Relaxed surfaces of Sr3Pd4As4 (Pmmm)

Miller indices refer to the conventional cell with roughly a = 4.3 Å, b = 4.4 Å, c = 12.8 Å. A slab's termination, or an adsorbate's site, needn't be the most stable one. Unless it was free, the lattice is the bulk crystal's, which may come from another functional.

A (112) slab (16 As, 16 Pd and 12 Sr atoms), relaxed in r2SCAN:
44
Lattice="6.1282 0 0 -0.0425 14.0989 0 0 0 25.1789" pbc="T T F"
As 3.103 10.225 7.828
As 4.634 6.2 7.923
Sr 1.579 7.293 8.162
Pd 1.751 0.231 8.354
Sr 0.133 11.347 8.37
Sr 4.642 1.559 8.735
Pd 0.002 4.48 8.724
Pd 3.11 4.495 8.744
Pd 4.639 8.514 8.683
As 3.227 12.505 8.721
As 1.544 2.508 9.161
As 0.057 8.905 10.582
As 1.541 5.041 10.656
Pd 4.648 12.966 10.699
Sr 4.621 6.073 11.117
Sr 3.139 10.079 11.157
Pd 0.029 3.08 11.273
Pd 3.08 3.052 11.263
Sr 1.624 0.076 11.357
Pd 1.584 7.287 11.631
As 0.049 11.233 11.642
As 4.683 1.074 11.904
As 4.615 3.702 13.275
As 3.078 7.643 13.537
Pd 1.544 11.588 13.548
Sr 1.546 4.701 13.822
Pd 0.09 1.725 13.916
Pd 3.141 1.697 13.906
Sr -0.012 8.797 14.021
Sr 4.635 12.802 14.062
Pd 4.608 5.909 14.48
As 1.587 13.834 14.523
As 3.071 9.971 14.597
As 1.626 2.268 16.018
Pd 0.06 0.281 16.434
Sr 4.657 3.218 16.444
Pd 3.168 0.297 16.455
As 6.029 6.371 16.458
Pd 4.617 10.362 16.496
Pd 1.419 4.546 16.825
Sr 2.995 7.529 16.809
Sr 1.549 11.582 17.017
As 4.622 12.675 17.255
As 0.025 8.65 17.351

A (111) slab (16 As, 16 Pd and 12 Sr atoms), relaxed in r2SCAN with the first 15 atoms held:
44
Lattice="6.1282 0 0 -3.0853 13.0619 0 0 0 27.2746" pbc="T T F"
Sr 1.585 6.859 11.578
Pd -1.479 8.198 11.901
Pd 0.064 4.015 12.468
Pd 3.128 4.015 12.468
Pd -1.479 12.895 13.035
Sr 4.671 1.172 13.358
As 1.606 2.248 13.618
As 0.064 8.943 13.657
Sr 3.128 10.187 13.957
As 1.606 5.064 14.297
As 0.064 11.431 14.258
Sr 4.671 6.14 14.557
Pd 1.606 7.479 14.88
Pd 0.085 3.297 15.447
Pd 3.149 3.297 15.447
As 0.053 10.393 7.763
Sr 3.155 11.57 8.026
As 0.026 12.743 8.29
As 1.614 6.339 8.482
Sr -1.451 7.488 8.549
Pd 1.604 8.78 8.813
Pd 3.13 4.807 9.649
Pd 0.072 4.837 9.653
Pd 4.693 0.545 9.979
Sr 1.642 1.937 10.302
As 4.701 2.955 10.595
As 3.125 9.634 10.591
Sr 0.099 10.871 10.997
As 3.147 12.141 11.225
As 4.643 5.781 11.405
Pd 1.568 12.155 16.059
Sr 1.62 0.42 16.309
As 4.705 1.526 16.487
As 2.999 8.275 16.767
Sr -0.077 9.491 16.926
As 4.78 4.296 17.353
As 3.015 10.705 17.415
Sr 1.655 5.326 17.511
Pd 4.542 6.663 17.62
Pd 0.169 2.469 18.273
Pd 3.209 2.535 18.261
Pd -1.615 11.82 18.945
Sr 1.63 12.996 19.328
As 1.735 1.076 19.527

A (110) slab (16 As, 16 Pd and 12 Sr atoms), relaxed in r2SCAN:
44
Lattice="6.1282 0 0 0 12.6975 0 0 0 27.656" pbc="T T F"
Sr 1.568 8.687 7.812
As 4.562 7.528 7.876
Pd 4.814 9.937 7.924
As 0.039 1.221 9.149
As 0.172 11.454 9.087
Sr 3.211 12.679 9.219
Pd 6.123 6.465 9.446
Pd 3.08 6.424 9.454
Pd 1.569 2.395 10.658
Sr 4.653 3.787 10.653
As 1.564 4.868 10.746
Pd 1.615 10.268 10.721
Sr 4.654 8.927 10.837
As 1.563 7.806 10.95
As 3.125 1.287 12.225
As 3.123 11.433 12.28
Sr 0.078 12.688 12.273
Pd 0.039 6.342 12.358
Pd 3.103 6.326 12.352
Pd 4.65 2.381 13.786
Sr 1.572 3.732 13.752
As 4.641 4.856 13.779
As 4.657 7.842 13.877
Sr 1.598 8.965 13.904
Pd 4.649 10.316 13.87
Pd 0.067 6.371 15.304
Pd 3.132 6.355 15.298
Sr 3.093 0.01 15.383
As 0.047 1.264 15.376
As 0.046 11.41 15.431
As 1.608 4.892 16.706
Sr 4.645 3.77 16.819
Pd 1.556 2.43 16.935
As 1.606 7.829 16.91
Sr 4.645 8.91 17.003
Pd 1.601 10.303 16.998
Pd 3.176 6.232 18.21
Pd 0.091 6.273 18.202
Sr 6.087 0.019 18.437
As 3.131 11.476 18.507
As 2.999 1.243 18.569
Pd 4.484 2.761 19.732
Sr 1.602 4.01 19.844
As 4.736 5.169 19.781

A (102) slab (24 As, 24 Pd and 18 Sr atoms), relaxed in r2SCAN:
66
Lattice="8.6965 0 0 0 15.3562 0 0 0 26.1117" pbc="T T F"
Sr 2.174 0.863 8.235
Pd 2.174 4.074 8.182
Sr 6.522 1.082 8.285
As 2.174 12.947 8.445
As 6.522 13.077 8.358
As 0.085 5.095 8.617
As 4.263 5.095 8.617
Pd 0.003 13.903 8.909
Pd 4.345 13.903 8.909
Sr 0.022 10.637 9.353
Sr 4.326 10.637 9.353
Pd 0.089 2.905 9.651
Pd 4.26 2.905 9.651
Pd 4.379 7.23 9.819
Pd 8.666 7.23 9.819
As 6.522 8.376 10.223
As 2.174 8.259 10.329
As 4.353 0.439 10.496
As 8.691 0.439 10.496
Sr 6.522 5.011 10.913
Sr 2.174 5.05 11.111
Pd 6.522 1.666 11.315
Pd 2.174 1.631 11.376
Sr 6.522 13.631 11.542
Sr 2.174 13.621 11.556
As 2.174 10.27 11.936
As 6.522 10.292 11.866
As 4.361 2.82 12.204
As 8.684 2.82 12.204
Pd 0.001 11.274 12.52
Pd 4.348 11.274 12.52
Pd 0 0.392 13.056
Pd 4.348 0.392 13.056
Sr 0 8.07 13.056
Sr 4.348 8.07 13.056
Pd -0.001 4.867 13.592
Pd 4.349 4.867 13.592
As 0.013 13.321 13.907
As 4.336 13.321 13.907
As 2.174 5.849 14.246
As 6.522 5.871 14.176
Sr 2.174 2.51 14.57
Sr 6.522 2.52 14.556
Pd 6.522 14.51 14.736
Pd 2.174 14.475 14.797
Sr 6.522 11.091 15.001
Sr 2.174 11.13 15.199
As 0.005 0.346 15.616
As 4.343 0.346 15.616
As 6.522 7.882 15.783
As 2.174 7.765 15.888
Pd 0.031 8.911 16.293
Pd 4.317 8.911 16.293
Pd 4.437 13.236 16.46
Pd 8.608 13.236 16.46
Sr 4.371 5.504 16.759
Sr 8.674 5.504 16.759
Pd 4.351 2.238 17.202
Pd 8.694 2.238 17.202
As 4.433 11.046 17.495
As 8.611 11.046 17.495
As 6.522 3.194 17.666
As 2.174 3.064 17.754
Sr 2.174 15.058 17.826
Pd 6.522 12.067 17.93
Sr 6.522 15.278 17.877
